Relaxed point defects in Sn3CdO7 (P-1)

Each is one defect in a periodic cell, named by the atoms that it adds and removes. Nearby atoms may have rearranged, and its site needn't be the most stable one. Unless it was free, the lattice is the bulk crystal's, which may come from another functional.

Sn in place of one O atom (Cd8O55Sn25, charge +4), loosely relaxed in r2SCAN:
88
Lattice="-6.6742 4.2315 -6.5223 7.7766 -2.6458 -6.3904 -1.932 -9.8466 -6.5138" pbc="T T T"
O -0.828 -7.818 -16.844
Sn 0.618 -8.442 -15.592
O -2.682 -5.974 -15.547
Cd -0.824 -4.994 -15.423
O -5.252 -6.392 -15.05
O 0.839 -6.465 -14.999
O 2.511 -8.467 -14.55
O 0.217 -1.359 -14.644
O -0.555 -8.936 -13.983
Sn -3.539 -6.538 -13.81
Sn 1.294 -2.965 -13.804
Sn 3.736 -9.948 -13.747
Sn 2.519 -6.549 -13.728
O -0.522 -3.808 -13.589
O 4.948 -11.509 -13.162
O -3.499 -4.572 -13.071
O 2.486 -4.5 -13.064
O -1.706 -6.482 -12.828
O -1.115 0.067 -12.431
O -4.716 -7.227 -12.338
O 1.311 -7.055 -12.238
Sn -7.764 -4.557 -12.19
Sn -0.467 -7.954 -12.085
Sn -1.648 -4.497 -12.101
Sn -2.76 -0.992 -12.113
O -4.619 -2.178 -11.86
O 1.437 -2.069 -11.908
O 3.807 -9.115 -11.84
O 0.688 -9.583 -11.303
O -1.668 -2.515 -11.274
O -6.086 -4.831 -10.943
O 0.036 -4.601 -10.854
Cd -4.328 -6.037 -10.525
Cd -0.713 1.02 -10.5
Cd 1.74 -5.981 -10.379
O -2.525 -5.019 -10.368
Sn 2.569 -9.595 -10.269
O 3.666 -5.012 -10.312
Sn -5.858 -2.954 -10.265
Sn 0.225 -2.602 -10.333
O -0.74 -7.328 -10.143
O -3.177 -0.273 -10.142
O 2.952 -0.299 -10.088
O 5.366 -7.304 -10.039
O 2.129 -7.899 -9.25
O -3.855 -7.841 -9.321
O -6.359 -1.218 -9.251
O -0.313 -0.901 -9.314
Sn -1.111 -5.618 -9.112
O 1.677 -3.11 -9.057
Sn -3.502 1.51 -9.106
Cd -0.214 -9.141 -8.965
Sn 4.985 -5.68 -8.96
O -4.337 -3.295 -9.042
Cd 3.528 -2.164 -8.966
Cd -2.547 -2.179 -8.943
O 5.257 -3.581 -8.733
O -0.87 -3.617 -8.557
O 0.79 -5.703 -8.072
O -1.627 1.338 -8.137
O -4.676 0.838 -7.569
O -2.28 -6.1 -7.476
O 3.7 -6.081 -7.457
Sn 0.8 -3.762 -7.393
Sn 6.85 -3.636 -7.371
Sn -0.398 -0.155 -7.425
Sn 1.962 -7.314 -7.282
O 0.195 -8.206 -7.068
O 3.964 -1.185 -7.079
O -1.96 -1.364 -6.885
O 0.775 -1.735 -6.507
O -5.827 3.308 -6.446
O -3.448 -3.73 -6.319
O 2.549 -3.7 -6.245
O -0.444 -4.055 -5.737
Sn -3.549 -1.713 -5.713
Sn -4.635 1.824 -5.67
Sn -2.222 -5.235 -5.573
Sn 2.72 -1.64 -5.636
O -0.285 0.626 -5.455
O -1.005 -6.834 -4.851
O -3.378 0.173 -4.869
Sn -0.403 -2.111 -4.712
Cd 1.276 -4.468 -4.321
O 4.224 -1.819 -4.263
O 1.576 -2.31 -3.972
Sn -1.559 0.431 -3.881
O -0.074 -0.392 -2.786

Sn in place of one O atom (Cd8O55Sn25, charge +6), loosely relaxed in r2SCAN:
88
Lattice="-6.6742 4.2315 -6.5223 7.7766 -2.6458 -6.3904 -1.932 -9.8466 -6.5138" pbc="T T T"
O -0.839 -7.826 -16.936
Sn 0.645 -8.435 -15.696
O -2.661 -6.054 -15.525
Cd -0.813 -5.053 -15.374
O 0.863 -6.479 -15.058
O -5.231 -6.439 -14.926
O 2.548 -8.454 -14.631
O -0.387 -8.916 -14.024
Sn 1.317 -2.956 -13.894
Sn 3.725 -9.946 -13.814
Sn -3.478 -6.567 -13.758
Sn 2.58 -6.536 -13.805
O -0.626 -3.536 -13.698
O 4.938 -11.525 -13.327
O 2.493 -4.49 -13.137
O -3.543 -4.63 -12.984
O -1.555 -6.36 -12.917
O -1.016 -0.042 -12.425
O 1.455 -7.038 -12.262
Sn -7.813 -4.565 -12.294
O -4.576 -7.444 -12.202
Sn -0.336 -7.853 -12.129
Sn -1.618 -4.418 -12.128
Sn -2.751 -0.977 -12.128
O 1.326 -2.02 -12.011
O 3.807 -9.136 -11.878
O -4.657 -2.191 -11.855
O 0.726 -9.559 -11.253
O -1.664 -2.492 -11.241
O -6.098 -4.858 -11.053
O 0.083 -4.533 -10.886
Cd -4.29 -5.921 -10.485
Cd -0.699 0.962 -10.502
O -2.438 -5.022 -10.383
Cd 1.647 -6.058 -10.303
Sn -5.901 -2.966 -10.344
Sn 0.275 -2.574 -10.337
Sn 2.635 -9.583 -10.248
O 3.585 -5.164 -10.222
O -0.601 -7.286 -10.149
O -3.13 -0.275 -10.125
O 2.825 -0.33 -10.138
O 5.229 -7.453 -10.03
O -3.953 -7.905 -9.411
O -6.388 -1.252 -9.297
O 2.21 -7.918 -9.196
O -0.432 -0.96 -9.204
Cd -0.321 -9.278 -9.086
Sn -1.084 -5.619 -9.07
O -4.344 -3.309 -9.139
Cd -2.537 -2.258 -9.068
Sn -3.414 1.492 -9.052
Cd 3.605 -2.226 -8.955
Sn 4.891 -5.899 -8.868
O 1.637 -2.985 -8.949
O 5.064 -3.872 -8.571
O -0.907 -3.617 -8.458
O 0.758 -5.659 -7.968
O -1.591 1.237 -8.009
O -4.667 0.824 -7.58
O -2.305 -6.087 -7.489
Sn 6.731 -3.616 -7.505
O 3.628 -6.183 -7.364
Sn -0.166 -0.136 -7.392
Sn 0.759 -3.7 -7.298
O 0.11 -8.255 -7.215
Sn 1.895 -7.372 -7.247
O 3.975 -1.189 -7.08
O -5.873 3.299 -6.642
O -3.367 -3.648 -6.392
O 0.789 -1.686 -6.369
O 2.544 -3.678 -6.186
Sn -4.746 1.842 -5.708
Sn -2.239 -5.238 -5.572
Sn -3.69 -1.768 -5.554
Sn 2.768 -1.612 -5.604
O -1.703 -1.209 -5.554
O -0.145 0.896 -5.616
O -0.49 -3.878 -5.511
O -1.004 -6.846 -4.944
O -3.711 0.171 -4.861
Sn -1.754 0.791 -4.459
Cd 1.352 -4.476 -4.285
Sn -0.3 -2.088 -4.321
O 4.26 -1.824 -4.22
O 1.656 -2.271 -3.877
O -0.39 -0.373 -3.197
O -0.74 -2.907 -2.25

Sn in place of one O atom (Cd8O55Sn25, charge +3, atomic moments summing to 0.8 μB), loosely relaxed in r2SCAN:
88
Lattice="-6.6742 4.2315 -6.5223 7.7766 -2.6458 -6.3904 -1.932 -9.8466 -6.5138" pbc="T T T"
O -0.75 -7.78 -16.84
Sn 0.644 -8.438 -15.564
O -2.656 -5.99 -15.565
Cd -0.864 -4.911 -15.464
O -5.21 -6.463 -15.111
O 0.857 -6.412 -14.995
O 2.563 -8.5 -14.594
O 0.112 -1.401 -14.512
O -0.555 -8.979 -14.002
Sn 3.78 -10.021 -13.785
Sn -3.505 -6.563 -13.828
Sn 1.349 -2.987 -13.771
Sn 2.574 -6.582 -13.723
O -0.396 -3.954 -13.584
O 5.053 -11.514 -13.189
O -3.457 -4.543 -13.099
O 2.527 -4.547 -13.106
O -1.69 -6.515 -12.83
O -4.712 -7.172 -12.382
O 1.308 -7.202 -12.326
Sn -2.403 -0.994 -12.266
O -0.805 0.086 -12.259
Sn -7.677 -4.58 -12.197
Sn -0.496 -8.05 -12.107
Sn -1.595 -4.563 -12.112
O 3.839 -9.144 -11.88
O 1.465 -2.078 -11.91
O 0.641 -9.693 -11.261
O -1.58 -2.592 -11.327
Sn -5.019 -0.608 -11.113
O -6.015 -4.829 -10.942
O 0.049 -4.635 -10.83
Cd -4.293 -6.161 -10.49
Cd 1.674 -6.092 -10.507
O -2.499 -5.078 -10.379
O 3.427 -4.959 -10.374
Sn 2.597 -9.719 -10.349
Sn 0.313 -2.635 -10.328
Cd -0.609 1.042 -10.316
O -0.644 -7.376 -10.15
Sn -5.903 -2.952 -10.224
O -3.066 -0.413 -10.245
O 5.459 -7.197 -10.075
O 2.961 -0.26 -10.103
O 2.204 -7.981 -9.394
O -6.187 -0.921 -9.352
O -3.821 -8.035 -9.35
O -0.256 -0.969 -9.302
Sn -1.069 -5.673 -9.12
Sn 4.853 -5.508 -9.129
O -4.34 -3.339 -9.056
Sn -3.38 1.38 -9.064
Cd -0.214 -9.231 -8.97
O 1.734 -3.144 -9.042
Cd -2.511 -2.306 -9.032
Cd 3.546 -2.081 -8.978
O -0.861 -3.695 -8.519
O 5.173 -3.569 -8.482
O 0.87 -5.733 -8.103
O -1.518 1.315 -8.142
O -4.669 0.863 -7.57
Sn 2.043 -7.377 -7.503
O -2.243 -6.144 -7.5
O 3.753 -6.15 -7.503
Sn 0.806 -3.754 -7.392
Sn 6.927 -3.638 -7.345
Sn -0.384 -0.32 -7.349
O -2.203 -1.171 -7.186
O 0.279 -8.201 -7.094
O 3.977 -1.189 -7.034
O 0.868 -1.821 -6.594
O -5.724 3.317 -6.467
O -3.389 -3.76 -6.331
O 2.636 -3.843 -6.266
O -0.172 -4.339 -5.672
Sn -3.471 -1.711 -5.73
Sn -4.587 1.806 -5.668
Sn -2.161 -5.249 -5.599
Sn 2.683 -1.708 -5.637
O -0.304 0.622 -5.48
O -3.448 0.222 -4.883
O -1.069 -6.877 -4.813
O -1.844 -1.791 -4.492
O 4.275 -1.903 -4.313
O 1.831 -2.785 -4.003
Sn -1.543 0.174 -3.935
Cd -0.227 -2.845 -3.724
O -0.027 -0.58 -2.781

Sn in place of one O atom (Cd8O55Sn25, charge +5, atomic moments summing to 0.8 μB), loosely relaxed in r2SCAN:
88
Lattice="-6.6742 4.2315 -6.5223 7.7766 -2.6458 -6.3904 -1.932 -9.8466 -6.5138" pbc="T T T"
O -0.841 -7.823 -16.93
Sn 0.638 -8.435 -15.687
O -2.659 -6.045 -15.524
Cd -0.81 -5.047 -15.374
O 0.862 -6.477 -15.056
O -5.229 -6.429 -14.932
O 2.545 -8.451 -14.626
O -0.401 -8.921 -14.023
Sn 1.311 -2.95 -13.889
Sn 3.724 -9.948 -13.812
Sn -3.478 -6.567 -13.759
Sn 2.579 -6.53 -13.806
O -0.626 -3.556 -13.687
O 4.936 -11.525 -13.314
O 2.485 -4.491 -13.136
O -3.547 -4.63 -12.987
O -1.555 -6.361 -12.917
O -1.013 -0.043 -12.422
O 1.453 -7.04 -12.264
Sn -7.811 -4.569 -12.29
O -4.572 -7.442 -12.199
Sn -0.337 -7.857 -12.13
Sn -1.622 -4.422 -12.126
Sn -2.748 -0.98 -12.13
O 1.325 -2.02 -12.003
O 3.809 -9.133 -11.88
O -4.661 -2.193 -11.86
O 0.727 -9.558 -11.255
O -1.673 -2.499 -11.238
O -6.098 -4.859 -11.047
O 0.079 -4.537 -10.883
Cd -4.297 -5.927 -10.479
Cd -0.7 0.96 -10.499
O -2.443 -5.034 -10.387
Sn 2.634 -9.585 -10.25
Cd 1.653 -6.051 -10.31
Sn -5.901 -2.963 -10.345
Sn 0.272 -2.573 -10.335
O 3.589 -5.158 -10.242
O -0.595 -7.287 -10.15
O -3.135 -0.277 -10.125
O 2.823 -0.327 -10.13
O 5.234 -7.452 -10.033
O -3.959 -7.903 -9.405
O -6.39 -1.248 -9.3
O 2.208 -7.917 -9.202
O -0.423 -0.955 -9.216
Cd -0.324 -9.282 -9.085
Sn -1.082 -5.619 -9.075
O -4.342 -3.304 -9.142
Sn -3.418 1.494 -9.052
Cd -2.536 -2.239 -9.05
Cd 3.605 -2.225 -8.95
Sn 4.897 -5.884 -8.884
O 1.639 -2.992 -8.95
O 5.067 -3.861 -8.575
O -0.906 -3.616 -8.472
O 0.764 -5.663 -7.982
O -1.591 1.254 -8.018
O -4.658 0.822 -7.57
O -2.305 -6.094 -7.497
Sn 6.737 -3.618 -7.5
O 3.633 -6.181 -7.374
Sn -0.192 -0.147 -7.381
Sn 1.897 -7.369 -7.253
Sn 0.759 -3.704 -7.299
O 0.113 -8.255 -7.213
O 3.972 -1.185 -7.075
O -5.864 3.302 -6.628
O -3.367 -3.652 -6.403
O 0.793 -1.694 -6.37
O 2.554 -3.683 -6.187
Sn -4.743 1.839 -5.7
Sn -2.231 -5.237 -5.578
O -0.49 -3.915 -5.55
Sn -3.675 -1.76 -5.576
Sn 2.761 -1.616 -5.6
O -1.696 -1.182 -5.607
O -0.14 0.902 -5.606
O -1.006 -6.855 -4.944
O -3.711 0.174 -4.851
Sn -1.75 0.784 -4.451
Cd 1.347 -4.467 -4.293
Sn -0.325 -2.101 -4.316
O 4.265 -1.821 -4.223
O 1.657 -2.269 -3.871
O -0.387 -0.37 -3.18
O -0.736 -2.91 -2.18

Sn in place of one O atom (Cd8O55Sn25, charge -1, atomic moments summing to 0.8 μB), loosely relaxed in r2SCAN:
88
Lattice="-6.6742 4.2315 -6.5223 7.7766 -2.6458 -6.3904 -1.932 -9.8466 -6.5138" pbc="T T T"
O -0.702 -7.769 -16.763
O -2.559 -5.874 -15.573
Cd -0.542 -5.093 -15.609
Sn 0.743 -8.463 -15.521
O -5.144 -6.415 -15.134
O 0.843 -6.572 -14.822
O 2.664 -8.506 -14.573
O 0.177 -1.39 -14.517
O -0.501 -8.986 -13.945
Sn -3.444 -6.581 -13.899
Sn 1.377 -2.982 -13.821
Sn 3.791 -10.053 -13.727
Sn 2.512 -6.531 -13.719
O -0.353 -3.984 -13.672
O -3.418 -4.637 -13.164
O 2.542 -4.494 -13.058
O 5.047 -11.532 -13.018
O -1.659 -6.539 -12.828
O -4.731 -7.242 -12.51
O -0.976 0.003 -12.28
O 1.366 -7.125 -12.187
Sn -1.571 -4.547 -12.243
Sn -2.771 -0.853 -12.187
Sn -0.438 -8.011 -12.07
Sn -7.585 -4.57 -12.086
O 3.811 -9.13 -11.862
O 1.433 -2.104 -11.911
O -1.714 -2.586 -11.377
O 0.692 -9.604 -11.272
Sn -5.783 -1.443 -11.269
O -5.927 -5.068 -10.844
O -0.077 -4.64 -10.846
Sn -4.338 -3.758 -10.81
Cd -4.291 -6.695 -10.509
O -2.701 -5.142 -10.501
Cd 1.665 -5.975 -10.38
Sn 0.158 -2.582 -10.359
Cd -0.598 1.06 -10.412
Sn 2.613 -9.646 -10.285
O 3.481 -4.926 -10.251
O -3.006 -0.272 -10.194
O -0.752 -7.316 -10.136
O 5.343 -7.318 -10.046
O 3.045 -0.359 -10.029
O -6.316 -0.865 -9.381
O 2.099 -7.931 -9.309
O -0.25 -0.898 -9.279
O -3.632 -8.191 -9.205
Sn -1.178 -5.583 -9.143
Sn 4.972 -5.586 -9.077
O 1.599 -3.145 -9.117
Sn -3.408 1.431 -9.141
Cd -0.191 -9.172 -8.981
O -4.17 -3.312 -8.873
Cd 3.498 -2.278 -8.918
Cd -2.533 -1.982 -8.911
O -0.961 -3.586 -8.58
O 5.249 -3.572 -8.5
O 0.711 -5.657 -8.15
O -1.475 1.343 -8.189
O -4.647 0.87 -7.57
O -2.313 -6.107 -7.524
O 3.836 -6.097 -7.499
Sn 2.027 -7.273 -7.392
Sn 0.757 -3.696 -7.378
Sn -0.355 -0.235 -7.314
Sn 6.916 -3.662 -7.235
O 0.274 -8.284 -7.062
O 3.932 -1.111 -7.104
O -2.161 -1.086 -7.007
O 0.814 -1.768 -6.593
O 2.677 -3.589 -6.5
O -5.764 3.279 -6.31
O -3.487 -3.72 -6.238
O -0.447 -4.264 -5.784
Sn 2.694 -1.655 -5.652
Sn -2.299 -5.222 -5.606
Sn -3.464 -1.728 -5.63
Sn -4.597 1.74 -5.642
O -0.29 0.646 -5.401
O -0.992 -6.776 -4.95
O -3.387 0.196 -4.79
O -1.77 -1.934 -4.419
O 4.377 -1.787 -4.377
O 1.882 -2.381 -3.976
Cd -0.046 -3.016 -3.781
Sn -1.449 0.014 -3.834
O 0.054 -0.614 -2.636

Sn in place of one Cd atom (Cd7O56Sn25, charge +2), loosely relaxed in r2SCAN:
88
Lattice="-6.6742 4.2315 -6.5223 7.7766 -2.6458 -6.3904 -1.932 -9.8466 -6.5138" pbc="T T T"
O -0.811 -7.812 -16.827
Sn 0.659 -8.347 -15.585
O -2.658 -5.983 -15.591
Cd -0.84 -4.97 -15.445
O -5.222 -6.467 -15.102
O 0.892 -6.32 -15.041
O 0.289 -1.405 -14.745
O 2.571 -8.436 -14.598
O -0.539 -8.903 -14.005
Sn -3.51 -6.585 -13.85
Sn 3.737 -10.02 -13.781
Sn 2.56 -6.506 -13.773
Sn 1.404 -3.019 -13.753
O -0.402 -3.878 -13.601
O 4.959 -11.525 -13.058
O -3.451 -4.587 -13.142
O 2.609 -4.518 -13.062
O -1.681 -6.476 -12.85
O -4.728 -7.173 -12.384
O -1.038 -0.079 -12.37
O 1.317 -7.101 -12.327
Sn -7.695 -4.58 -12.154
Sn -0.478 -7.985 -12.107
Sn -1.644 -4.491 -12.12
Sn -2.835 -0.962 -12.073
O 3.821 -9.122 -11.853
O -4.59 -2.161 -11.946
O 1.466 -2.087 -11.889
O 0.648 -9.621 -11.271
O -1.653 -2.547 -11.295
O -6.019 -4.708 -10.914
O 0.03 -4.614 -10.865
Cd -4.33 -6.151 -10.498
Cd -0.692 0.965 -10.458
Cd 1.684 -6.072 -10.435
O -2.527 -5.075 -10.385
O 3.549 -5.069 -10.355
Sn -5.781 -2.723 -10.371
Sn 2.552 -9.681 -10.305
Sn 0.261 -2.63 -10.306
O -0.634 -7.32 -10.157
O 5.643 -7.139 -10.071
O -3.008 -0.305 -10.141
O 3.037 -0.213 -10.09
O -6.161 -0.875 -9.43
O -3.85 -8.036 -9.333
O 2.185 -7.953 -9.279
O -0.195 -0.927 -9.301
Sn -1.079 -5.622 -9.131
O -4.347 -3.197 -9.087
O 1.723 -3.181 -9.061
Sn -3.485 1.386 -9.134
Cd -0.183 -9.173 -8.969
Sn 4.892 -5.519 -8.991
Cd -2.501 -2.204 -9.006
Cd 3.515 -2.077 -8.931
O -0.843 -3.656 -8.52
O 5.196 -3.552 -8.525
O -1.561 1.316 -8.157
O 0.821 -5.72 -8.095
O -2.269 -6.171 -7.526
O 3.752 -6.113 -7.452
O -4.658 0.847 -7.539
Sn -0.361 -0.251 -7.363
Sn 1.997 -7.319 -7.319
Sn 0.847 -3.773 -7.331
Sn 6.871 -3.649 -7.268
O 0.219 -8.213 -7.073
O -2.106 -1.216 -7.095
O 3.907 -1.105 -7.016
O 0.837 -1.781 -6.626
O -5.795 3.275 -6.368
O -3.395 -3.781 -6.349
O 2.636 -3.684 -6.306
O -0.367 -4.267 -5.728
Sn -3.348 -1.786 -5.665
Sn -2.202 -5.291 -5.647
Sn 2.611 -1.695 -5.611
Sn -4.57 1.771 -5.637
O -0.282 0.649 -5.451
O -1.031 -6.831 -4.812
O -3.355 0.141 -4.829
O -1.583 -1.95 -4.382
O 4.206 -1.868 -4.314
Sn -0.183 -3.409 -3.893
O 1.591 -2.492 -3.91
Sn -1.466 0.131 -3.862
O -0.022 -0.448 -2.612
